Relaxed crystal structures

In4SnTe7 (Pmn21), relaxed in r2SCAN+rVV10:
{"group": "Pmn2_1", "cell": {"a": 17.098, "b": 7.506, "c": 7.078}, "sites": [["In", "4b", 0.1245, 0.1603, 0], ["In", "4b", 0.2473, 0.6758, 0.0019], ["Sn", "2a", 0, 0.4404, 0.5354], ["Te", "2a", 0, 0.3854, 0.1098], ["Te", "4b", 0.1124, 0.148, 0.5982], ["Te", "4b", 0.1123, 0.8209, 0.1421], ["Te", "4b", 0.2296, 0.6858, 0.6024]]}

In2GeTe (R-3m), relaxed in r2SCAN+rVV10:
{"group": "R-3m", "cell": {"a": 4.132, "c": 21.053}, "sites": [["Te", "3a", 0, 0, 0], ["Ge", "3b", 0, 0, 0.5], ["In", "6c", 0, 0, 0.2402]]}
